Relaxed structures from a DFT study of Be on C's site in SiC (P63mc)

They can include metastable forms and reference structures, such as a clean host or a free molecule. Learned potentials proposed many of the starting structures, and made any amorphous part.

A periodic cell (BeC199Si200, net moment 2 μB), relaxed in HSE06:
400
Lattice="15.3638 0 0 -7.6819 13.3055 0 0 0 20.1123" pbc="T T T"
Be -0.001 0.001 1.816
C 3.099 0.005 1.885
C 6.154 0.002 1.884
C 9.209 0.002 1.884
C 12.264 0.005 1.885
C 1.554 2.682 1.885
C 4.609 2.662 1.887
C 7.682 2.662 1.885
C 10.754 2.662 1.887
C 13.81 2.682 1.885
C 0 5.325 1.886
C 3.079 5.329 1.884
C 6.146 5.322 1.885
C 9.217 5.322 1.885
C 12.285 5.329 1.884
C -1.537 7.984 1.886
C 1.536 7.984 1.886
C 4.606 7.975 1.884
C 7.682 7.983 1.887
C 10.757 7.975 1.884
C -3.071 10.644 1.886
C 0 10.645 1.886
C 3.071 10.644 1.886
C 6.136 10.619 1.885
C 9.227 10.619 1.885
Si 3.075 1.776 2.524
Si 6.147 1.776 2.514
Si 9.217 1.776 2.514
Si 12.288 1.776 2.524
Si 4.611 4.436 2.514
Si 7.682 4.436 2.513
Si 10.752 4.436 2.514
Si -1.545 4.453 2.517
Si 1.545 4.453 2.517
Si -3.072 7.097 2.515
Si 0 7.099 2.514
Si 3.071 7.097 2.515
Si 6.146 7.095 2.514
Si 9.217 7.095 2.514
Si -4.599 9.741 2.517
Si 4.598 9.741 2.517
Si -1.535 9.757 2.514
Si 1.534 9.757 2.514
Si 7.682 9.755 2.524
Si -3.053 12.418 2.517
Si 0 12.418 2.515
Si 3.053 12.418 2.517
Si 0 1.908 2.604
Si -6.03 12.352 2.603
Si 6.029 12.352 2.603
C 3.071 1.773 4.417
C 6.146 1.775 4.407
C 9.218 1.775 4.407
C 12.293 1.773 4.417
C -1.54 4.44 4.41
C 1.539 4.44 4.41
C 4.609 4.436 4.407
C 7.682 4.436 4.406
C 10.754 4.436 4.407
C -3.073 7.097 4.408
C 0 7.097 4.407
C 3.072 7.097 4.408
C 6.145 7.096 4.407
C 9.218 7.096 4.407
C -4.607 9.753 4.41
C -1.536 9.757 4.407
C 1.535 9.757 4.407
C 4.606 9.753 4.41
C 7.682 9.76 4.417
C -3.068 12.419 4.41
C 0 12.419 4.408
C 3.067 12.419 4.41
C 0 1.81 4.466
C -6.116 12.402 4.465
C 6.115 12.401 4.466
Si -0.001 0 5.022
Si 6.149 0.002 5.031
Si 9.215 0.002 5.031
Si 4.611 2.663 5.031
Si 7.682 2.662 5.029
Si 10.753 2.663 5.031
Si -3.076 5.325 5.031
Si 0 5.325 5.031
Si 3.075 5.325 5.031
Si 6.146 5.322 5.029
Si 9.217 5.322 5.029
Si -4.609 7.98 5.031
Si -1.536 7.984 5.029
Si 1.536 7.984 5.029
Si 4.608 7.98 5.031
Si 7.682 7.982 5.031
Si -3.071 10.644 5.031
Si 0 10.645 5.029
Si 3.071 10.644 5.031
Si 3.089 0.003 5.055
Si 12.274 0.003 5.055
Si 1.547 2.675 5.055
Si 13.817 2.675 5.055
Si 6.139 10.629 5.055
Si 9.224 10.629 5.055
C 0 0 6.915
C 3.08 0.004 6.932
C 6.146 0.001 6.916
C 9.217 0.001 6.916
C 12.283 0.004 6.932
C 1.543 2.666 6.932
C 4.611 2.663 6.918
C 7.682 2.662 6.915
C 10.752 2.663 6.918
C 13.821 2.666 6.932
C -3.074 5.323 6.916
C 0 5.323 6.916
C 3.074 5.323 6.916
C 6.146 5.322 6.915
C 9.218 5.322 6.915
C -4.61 7.982 6.916
C -1.537 7.984 6.914
C 1.536 7.984 6.914
C 4.609 7.982 6.916
C 7.682 7.981 6.918
C -3.073 10.645 6.916
C 0 10.645 6.914
C 3.072 10.645 6.916
C 6.144 10.637 6.932
C 9.219 10.637 6.932
Si 1.537 0.888 7.549
Si 7.682 0.888 7.545
Si 13.826 0.888 7.549
Si 6.147 3.549 7.545
Si 9.216 3.549 7.545
Si -1.537 6.21 7.544
Si 1.537 6.21 7.544
Si 4.61 6.209 7.545
Si 7.682 6.208 7.545
Si 10.754 6.209 7.545
Si -3.073 8.87 7.544
Si 0 8.871 7.543
Si 3.072 8.87 7.544
Si -1.536 11.532 7.544
Si 1.535 11.532 7.544
Si 7.682 11.531 7.549
Si 4.614 0.891 7.552
Si 10.749 0.891 7.552
Si 0 3.551 7.55
Si 3.078 3.551 7.552
Si 12.285 3.551 7.552
Si 6.146 8.865 7.552
Si 9.218 8.865 7.552
Si -4.607 11.531 7.55
Si 4.607 11.531 7.55
C 1.536 0.888 9.438
C 4.612 0.889 9.44
C 7.682 0.888 9.435
C 10.751 0.889 9.44
C 13.827 0.888 9.438
C 6.146 3.549 9.436
C 9.217 3.549 9.436
C 0 3.55 9.438
C 3.076 3.55 9.44
C 12.287 3.55 9.44
C -1.537 6.21 9.435
C 1.537 6.21 9.435
C 4.61 6.209 9.435
C 7.682 6.208 9.436
C 10.753 6.209 9.435
C -3.073 8.87 9.435
C 0 8.871 9.434
C 3.073 8.87 9.435
C 6.145 8.867 9.44
C 9.218 8.867 9.44
C -4.608 11.531 9.438
C -1.536 11.532 9.435
C 1.536 11.532 9.435
C 4.608 11.531 9.438
C 7.682 11.532 9.438
Si 0 0 10.057
Si 3.074 0.001 10.056
Si 6.147 0.001 10.058
Si 9.216 0.001 10.058
Si 12.289 0.001 10.056
Si -1.538 2.663 10.056
Si 1.537 2.663 10.056
Si 4.611 2.663 10.06
Si 7.682 2.662 10.057
Si 10.752 2.663 10.06
Si -3.074 5.324 10.058
Si 0 5.324 10.056
Si 3.074 5.324 10.058
Si 6.146 5.322 10.057
Si 9.218 5.322 10.057
Si -4.609 7.982 10.057
Si -1.537 7.984 10.056
Si 1.536 7.984 10.056
Si 4.608 7.982 10.058
Si 7.682 7.981 10.06
Si -6.146 10.643 10.056
Si -3.072 10.644 10.056
Si 0 10.645 10.056
Si 3.071 10.644 10.056
Si 6.145 10.643 10.056
C 0 0 11.938
C 3.074 0.001 11.939
C 6.147 0.001 11.941
C 9.216 0.001 11.941
C 12.289 0.001 11.939
C -1.538 2.663 11.939
C 1.537 2.663 11.939
C 4.611 2.662 11.943
C 7.682 2.662 11.943
C 10.753 2.662 11.943
C -3.074 5.324 11.941
C 0 5.325 11.939
C 3.073 5.324 11.941
C 6.145 5.322 11.943
C 9.218 5.322 11.943
C -4.609 7.982 11.941
C -1.537 7.984 11.941
C 1.536 7.984 11.941
C 4.608 7.982 11.941
C 7.682 7.982 11.943
C -6.145 10.643 11.939
C -3.071 10.644 11.939
C 0 10.645 11.941
C 3.071 10.644 11.939
C 6.144 10.643 11.939
Si 0 1.775 12.564
Si 3.074 1.775 12.567
Si 6.146 1.774 12.571
Si 9.217 1.774 12.571
Si 12.29 1.775 12.567
Si -1.537 4.438 12.566
Si 1.536 4.438 12.566
Si 4.609 4.436 12.571
Si 7.682 4.436 12.572
Si 10.754 4.436 12.571
Si -3.073 7.097 12.571
Si 0 7.097 12.57
Si 3.072 7.097 12.571
Si 6.145 7.096 12.571
Si 9.218 7.096 12.571
Si -4.607 9.756 12.566
Si -1.536 9.757 12.57
Si 1.535 9.757 12.57
Si 4.607 9.756 12.566
Si 7.682 9.756 12.567
Si -6.145 12.418 12.564
Si -3.071 12.418 12.566
Si 0 12.418 12.571
Si 3.07 12.418 12.566
Si 6.144 12.418 12.564
C 0 1.777 14.451
C 3.074 1.775 14.456
C 6.146 1.774 14.462
C 9.218 1.774 14.462
C 12.29 1.775 14.456
C -1.537 4.441 14.454
C 1.536 4.441 14.454
C 4.609 4.436 14.462
C 7.682 4.436 14.463
C 10.754 4.436 14.462
C -3.072 7.097 14.462
C 0 7.098 14.461
C 3.072 7.097 14.462
C 6.145 7.096 14.462
C 9.218 7.096 14.462
C -4.605 9.755 14.454
C -1.535 9.757 14.461
C 1.535 9.757 14.461
C 4.604 9.755 14.454
C 7.682 9.756 14.456
C -6.144 12.418 14.451
C -3.069 12.416 14.454
C 0 12.418 14.462
C 3.068 12.416 14.454
C 6.143 12.418 14.451
Si 0 0 15.067
Si 6.146 -0.001 15.082
Si 9.218 -0.001 15.082
Si -1.536 2.667 15.069
Si 1.536 2.667 15.069
Si 4.608 2.661 15.082
Si 7.682 2.661 15.084
Si 10.755 2.661 15.082
Si -3.072 5.323 15.082
Si 0 5.324 15.08
Si 3.072 5.323 15.082
Si 6.145 5.323 15.084
Si 9.218 5.323 15.084
Si -4.608 7.984 15.082
Si -1.536 7.984 15.083
Si 1.536 7.984 15.083
Si 4.608 7.984 15.082
Si 7.682 7.984 15.082
Si -6.141 10.642 15.069
Si -3.072 10.644 15.08
Si 0 10.644 15.083
Si 3.071 10.644 15.08
Si 6.14 10.642 15.069
Si -4.605 13.303 15.069
Si 4.604 13.303 15.069
C 0 0 16.946
C -1.537 2.672 16.946
C 1.537 2.672 16.946
C -6.137 10.639 16.946
C 6.136 10.639 16.946
C -4.6 13.301 16.946
C 4.6 13.301 16.946
C 6.146 0 16.968
C 9.217 0 16.968
C 4.609 2.661 16.968
C 7.682 2.662 16.969
C 10.755 2.661 16.968
C -3.073 5.324 16.968
C 0 5.324 16.967
C 3.072 5.324 16.968
C 6.145 5.322 16.969
C 9.218 5.322 16.969
C -4.608 7.983 16.968
C -1.536 7.984 16.969
C 1.536 7.984 16.969
C 4.608 7.983 16.968
C 7.682 7.984 16.968
C -3.072 10.644 16.967
C 0 10.644 16.969
C 3.071 10.644 16.967
Si 1.551 0.896 17.553
Si 4.609 0.886 17.594
Si 7.682 0.887 17.596
Si 10.755 0.886 17.594
Si 13.812 0.896 17.553
Si 0 3.547 17.587
Si 3.071 3.549 17.594
Si 6.145 3.548 17.598
Si 9.219 3.548 17.598
Si 12.292 3.549 17.594
Si -1.536 6.21 17.597
Si 1.536 6.21 17.597
Si 4.609 6.21 17.596
Si 7.682 6.21 17.598
Si 10.755 6.21 17.596
Si -3.073 8.871 17.597
Si 0 8.871 17.598
Si 3.072 8.871 17.597
Si 6.144 8.872 17.594
Si 9.219 8.872 17.594
Si -4.611 11.532 17.587
Si -1.537 11.532 17.597
Si 1.536 11.532 17.597
Si 4.61 11.532 17.587
Si 7.682 11.514 17.553
C 1.568 0.906 19.415
C 13.795 0.906 19.416
C 7.682 11.494 19.415
C 4.61 0.885 19.488
C 7.682 0.888 19.488
C 10.754 0.885 19.488
C 0 3.546 19.485
C 6.145 3.548 19.49
C 9.219 3.548 19.49
C 3.071 3.55 19.488
C 12.292 3.55 19.488
C -1.536 6.209 19.49
C 1.536 6.209 19.49
C 4.609 6.209 19.488
C 7.682 6.21 19.49
C 10.754 6.209 19.488
C -3.073 8.871 19.49
C 0 8.871 19.491
C 3.072 8.871 19.49
C 6.143 8.871 19.488
C 9.22 8.871 19.488
C -4.611 11.533 19.485
C -1.537 11.531 19.49
C 1.536 11.531 19.49
C 4.611 11.533 19.485
Si 0 0 19.947
Si 3.063 0.003 20.098
Si 6.146 0.001 20.108
Si 9.218 0.001 20.108
Si 12.3 0.003 20.099
Si 1.534 2.652 20.099
Si 4.606 2.66 20.109
Si 7.682 2.661 20.11
Si 10.757 2.66 20.109
Si 13.83 2.652 20.099
Si -3.074 5.323 20.108
Si 0 5.32 20.109
Si 3.073 5.323 20.108
Si 6.145 5.323 20.11
Si 9.218 5.323 20.11
Si -4.61 7.983 20.108
Si -1.537 7.984 20.11
Si 1.536 7.984 20.11
Si 4.609 7.983 20.108
Si 7.682 7.987 20.109
Si -3.075 10.646 20.109
Si 0 10.645 20.11
Si 3.075 10.646 20.109
Si 6.152 10.652 20.099
Si 9.211 10.652 20.098

A periodic cell (BeC199Si200, charge -1, net moment 1 μB), relaxed in HSE06:
400
Lattice="15.3638 0 0 -7.6819 13.3055 0 0 0 20.1123" pbc="T T T"
Si 0.001 0.003 -0.001
Si 3.071 0.001 0
Si 6.151 0.001 0.004
Si 1.54 2.663 -0.001
Si 4.615 2.658 0.001
Si -3.07 5.322 -0.001
Si 0.003 5.325 -0.001
Si 3.075 5.324 0
Si 6.147 5.32 0
Si 9.22 5.316 0
Si -4.61 7.982 0.001
Si -1.537 7.982 0
Si 1.536 7.991 0.001
Si 4.607 7.987 0
Si 7.681 7.983 0
Si -6.147 10.645 0.001
Si -3.072 10.645 0.003
Si 0.003 10.649 0.004
Si 6.14 10.65 0
C 0.014 0.003 1.885
C 12.352 0.016 1.886
C -1.521 2.67 1.886
C 1.543 2.665 1.886
C 4.615 2.66 1.889
C 7.687 2.659 1.889
C 10.799 2.706 1.886
C -3.063 5.333 1.885
C 0.006 5.327 1.886
C 3.076 5.324 1.887
C 6.145 5.324 1.886
C 9.221 5.321 1.888
C -1.55 7.964 1.886
C 1.538 7.99 1.889
C 4.61 7.983 1.886
C 7.68 7.982 1.887
C 10.75 7.979 1.887
C -3.088 10.636 1.889
C -0.045 10.582 1.889
C 6.146 10.647 1.888
C 9.212 10.642 1.887
C 3.074 10.65 1.889
C -4.633 13.304 1.886
C -1.614 13.298 1.888
Be 1.485 13.275 1.858
Si 0.008 1.777 2.513
Si 3.076 1.772 2.513
Si 6.154 1.755 2.518
Si 12.308 1.784 2.517
Si -1.53 4.441 2.513
Si 1.54 4.438 2.513
Si 4.611 4.432 2.513
Si 7.682 4.431 2.515
Si 10.772 4.452 2.514
Si -3.075 7.093 2.515
Si 0 7.101 2.513
Si 3.071 7.1 2.513
Si 6.144 7.096 2.515
Si 9.215 7.094 2.514
Si -1.556 9.73 2.515
Si -4.617 9.753 2.514
Si 1.524 9.775 2.518
Si 4.606 9.76 2.515
Si 7.678 9.756 2.514
Si -6.15 12.418 2.515
Si -3.106 12.416 2.515
Si 6.169 12.426 2.514
Si 9.282 1.849 2.576
Si -0.107 12.358 2.556
Si 3.17 12.436 2.577
C 0.003 1.775 4.408
C 3.074 1.773 4.408
C 6.149 1.767 4.415
C 12.294 1.776 4.415
C -1.534 4.438 4.408
C 1.538 4.436 4.407
C 4.609 4.434 4.407
C 7.68 4.436 4.409
C 10.759 4.44 4.41
C -3.076 7.094 4.409
C -0.001 7.098 4.408
C 3.072 7.098 4.407
C 6.144 7.096 4.408
C 9.216 7.095 4.408
C -1.547 9.747 4.411
C -4.616 9.754 4.408
C 1.532 9.765 4.415
C 4.609 9.755 4.409
C 7.679 9.756 4.408
C -6.149 12.417 4.409
C -3.088 12.415 4.411
C 6.152 12.42 4.411
C 9.226 1.806 4.459
C -0.045 12.393 4.466
C 3.105 12.41 4.46
Si 0.002 0.001 5.03
Si 3.068 -0.001 5.03
Si 12.303 0.003 5.049
Si -1.534 2.663 5.029
Si 1.539 2.662 5.027
Si 4.613 2.657 5.027
Si 7.68 2.665 5.042
Si 10.763 2.67 5.049
Si -3.071 5.323 5.03
Si 0.002 5.324 5.027
Si 3.074 5.323 5.026
Si 6.145 5.321 5.027
Si 9.218 5.32 5.027
Si -1.54 7.981 5.03
Si 1.535 7.989 5.027
Si 4.608 7.984 5.027
Si 7.68 7.983 5.027
Si 10.752 7.981 5.028
Si -3.078 10.642 5.028
Si -0.016 10.637 5.047
Si 3.075 10.642 5.042
Si 6.144 10.646 5.027
Si 9.215 10.643 5.028
Si -1.551 13.295 5.047
Si 1.525 13.299 5.001
C 0 0.002 6.918
C 3.069 0.001 6.918
C 6.134 0.003 6.932
C 12.299 0.005 6.931
C -1.533 2.663 6.918
C 1.537 2.662 6.915
C 4.607 2.662 6.917
C 7.676 2.663 6.927
C 10.762 2.665 6.931
C -3.071 5.322 6.918
C 0.001 5.323 6.915
C 3.073 5.323 6.914
C 6.144 5.322 6.915
C 9.218 5.321 6.916
C -1.537 7.98 6.918
C 1.536 7.982 6.917
C 4.608 7.983 6.915
C 7.681 7.983 6.915
C 10.753 7.982 6.915
C -3.076 10.643 6.917
C -0.004 10.633 6.932
C 3.072 10.639 6.927
C 6.144 10.645 6.916
C 9.216 10.644 6.915
C 1.533 13.304 6.91
Si 1.536 0.888 7.544
Si 7.68 0.884 7.543
Si 10.751 0.885 7.543
Si 0.002 3.55 7.543
Si 3.073 3.549 7.542
Si 6.143 3.548 7.547
Si 9.218 3.547 7.546
Si -1.536 6.209 7.544
Si 1.537 6.209 7.542
Si 4.609 6.209 7.542
Si 7.681 6.208 7.542
Si 10.755 6.208 7.543
Si -3.074 8.869 7.543
Si 3.071 8.868 7.547
Si 6.144 8.871 7.542
Si 9.217 8.87 7.542
Si -4.611 11.532 7.543
Si -1.539 11.53 7.547
Si 1.533 11.532 7.543
Si 4.608 11.532 7.546
Si 7.681 11.532 7.543
Si 4.604 0.889 7.55
Si 13.831 0.891 7.55
Si 12.296 3.549 7.55
Si -0.001 8.866 7.55
C 1.536 0.889 9.436
C 4.605 0.889 9.441
C 7.681 0.887 9.437
C 10.754 0.887 9.436
C 13.83 0.89 9.44
C 0.001 3.549 9.436
C 3.072 3.549 9.435
C 6.143 3.549 9.438
C 9.218 3.549 9.437
C 12.294 3.549 9.44
C -1.536 6.208 9.436
C 1.537 6.208 9.435
C 4.609 6.209 9.435
C 7.681 6.209 9.435
C 10.755 6.209 9.435
C -3.073 8.869 9.436
C 0 8.866 9.441
C 3.072 8.868 9.438
C 6.145 8.87 9.435
C 9.218 8.87 9.435
C -4.611 11.532 9.436
C -1.539 11.53 9.439
C 1.535 11.531 9.437
C 4.609 11.531 9.437
C 7.682 11.532 9.435
Si 0.001 0.001 10.057
Si 3.071 0.001 10.057
Si 6.144 0 10.055
Si 9.217 0 10.054
Si 12.291 0.001 10.055
Si -1.534 2.663 10.059
Si 1.537 2.662 10.057
Si 4.607 2.662 10.058
Si 7.681 2.661 10.055
Si 10.755 2.661 10.055
Si -3.072 5.323 10.057
Si 0.001 5.322 10.057
Si 3.073 5.322 10.056
Si 6.144 5.323 10.056
Si 9.218 5.323 10.055
Si -4.61 7.983 10.056
Si -1.537 7.982 10.057
Si 1.536 7.981 10.058
Si 4.609 7.982 10.056
Si 7.681 7.983 10.055
Si -6.146 10.645 10.056
Si -3.074 10.644 10.056
Si -0.001 10.643 10.055
Si 3.072 10.644 10.055
Si 6.145 10.644 10.055
C 0.001 0 11.942
C 3.071 0 11.942
C 6.143 0 11.94
C 9.218 0 11.938
C 12.292 0 11.939
C -1.535 2.663 11.943
C 1.537 2.662 11.943
C 4.608 2.662 11.943
C 7.681 2.662 11.939
C 10.755 2.662 11.939
C -3.072 5.324 11.942
C 0.001 5.323 11.943
C 3.073 5.323 11.942
C 6.145 5.324 11.941
C 9.218 5.324 11.939
C -4.61 7.983 11.942
C -1.537 7.982 11.942
C 1.537 7.982 11.943
C 4.61 7.982 11.941
C 7.682 7.983 11.941
C -6.146 10.644 11.942
C -3.075 10.643 11.94
C -0.001 10.643 11.94
C 3.073 10.643 11.939
C 6.147 10.644 11.939
Si 0.001 1.774 12.572
Si 3.073 1.774 12.572
Si 6.145 1.774 12.568
Si 9.218 1.775 12.565
Si 12.292 1.775 12.568
Si -1.536 4.436 12.572
Si 1.537 4.436 12.572
Si 4.609 4.436 12.572
Si 7.682 4.437 12.567
Si 10.754 4.437 12.567
Si -3.074 7.097 12.572
Si 0 7.097 12.572
Si 3.073 7.096 12.572
Si 6.145 7.097 12.571
Si 9.218 7.097 12.571
Si -4.61 9.757 12.571
Si -1.539 9.757 12.568
Si 1.536 9.757 12.568
Si 4.61 9.757 12.568
Si 7.682 9.757 12.571
Si -6.146 12.418 12.572
Si -3.075 12.417 12.568
Si -0.001 12.418 12.566
Si 3.073 12.419 12.565
Si 6.147 12.418 12.567
C 0.001 1.774 14.462
C 3.073 1.774 14.462
C 6.145 1.775 14.457
C 9.219 1.776 14.452
C 12.293 1.775 14.456
C -1.536 4.437 14.462
C 1.537 4.436 14.463
C 4.609 4.436 14.463
C 7.682 4.44 14.456
C 10.755 4.44 14.455
C -3.074 7.097 14.462
C 0 7.097 14.463
C 3.073 7.097 14.463
C 6.146 7.097 14.462
C 9.218 7.097 14.462
C -4.611 9.757 14.462
C -1.541 9.756 14.456
C 1.536 9.757 14.457
C 4.613 9.756 14.456
C 7.682 9.757 14.462
C -6.146 12.418 14.462
C -3.077 12.416 14.455
C -0.002 12.418 14.452
C 3.075 12.418 14.452
C 6.149 12.417 14.455
Si 0 -0.001 15.083
Si 3.073 -0.001 15.084
Si 9.218 0 15.073
Si -1.536 2.661 15.083
Si 1.537 2.662 15.085
Si 4.611 2.661 15.084
Si 7.683 2.665 15.074
Si 10.754 2.666 15.073
Si -3.073 5.323 15.083
Si 0.001 5.323 15.085
Si 3.074 5.323 15.086
Si 6.146 5.323 15.084
Si 9.218 5.323 15.083
Si -4.61 7.984 15.085
Si -1.537 7.984 15.084
Si 1.537 7.985 15.084
Si 4.61 7.984 15.085
Si 7.682 7.984 15.085
Si -6.146 10.644 15.085
Si -3.074 10.644 15.083
Si -0.005 10.643 15.074
Si 3.077 10.644 15.074
Si 6.146 10.645 15.083
Si -1.54 13.302 15.074
Si 4.613 13.303 15.073
C 9.219 0.001 16.949
C 7.683 2.67 16.95
C 10.756 2.671 16.948
C -0.009 10.64 16.949
C 3.08 10.642 16.95
C -1.545 13.3 16.949
C 4.618 13.302 16.948
C 0.001 0 16.967
C 3.072 0 16.968
C -1.535 2.662 16.967
C 1.538 2.662 16.969
C 4.611 2.661 16.968
C -3.072 5.324 16.967
C 0.002 5.324 16.969
C 3.074 5.323 16.97
C 6.146 5.323 16.969
C 9.219 5.323 16.968
C -4.61 7.983 16.97
C -1.538 7.983 16.968
C 1.537 7.985 16.968
C 4.61 7.984 16.969
C 7.682 7.984 16.97
C -6.146 10.644 16.97
C -3.075 10.644 16.968
C 6.146 10.645 16.968
Si 1.537 0.887 17.598
Si 4.61 0.885 17.598
Si 7.669 0.893 17.567
Si 10.768 0.895 17.567
Si 13.827 0.887 17.596
Si 0.001 3.549 17.599
Si 3.076 3.548 17.6
Si 6.15 3.547 17.599
Si 9.22 3.545 17.593
Si 12.291 3.549 17.596
Si -1.536 6.21 17.598
Si 1.538 6.212 17.6
Si 4.611 6.211 17.6
Si 7.683 6.209 17.6
Si 10.755 6.209 17.599
Si -3.073 8.871 17.6
Si -0.001 8.873 17.598
Si 3.073 8.875 17.599
Si 6.145 8.872 17.6
Si 9.218 8.871 17.6
Si -4.609 11.532 17.6
Si -1.535 11.532 17.596
Si 1.535 11.518 17.567
Si 4.607 11.535 17.594
Si 7.681 11.532 17.599
C 7.65 0.901 19.425
C 10.785 0.905 19.424
C 1.532 11.498 19.426
C 1.537 0.889 19.488
C 4.605 0.885 19.488
C 13.833 0.889 19.487
C 3.077 3.549 19.491
C 6.151 3.548 19.491
C 9.222 3.544 19.487
C 0.004 3.551 19.489
C 12.295 3.552 19.486
C -1.535 6.209 19.488
C 1.539 6.213 19.491
C 4.611 6.211 19.491
C 7.684 6.209 19.491
C 10.755 6.208 19.491
C -3.075 8.869 19.491
C -0.004 8.868 19.488
C 3.075 8.875 19.492
C 6.146 8.873 19.491
C 9.217 8.87 19.492
C -4.611 11.531 19.491
C -1.538 11.531 19.488
C 4.607 11.537 19.487
C 7.681 11.533 19.491
Si 9.217 0 20.001
Si 12.284 0.01 20.107
Si 7.69 2.643 20.11
Si -1.534 2.663 20.11
Si 10.759 2.651 20.107
Si 3.061 10.661 20.11
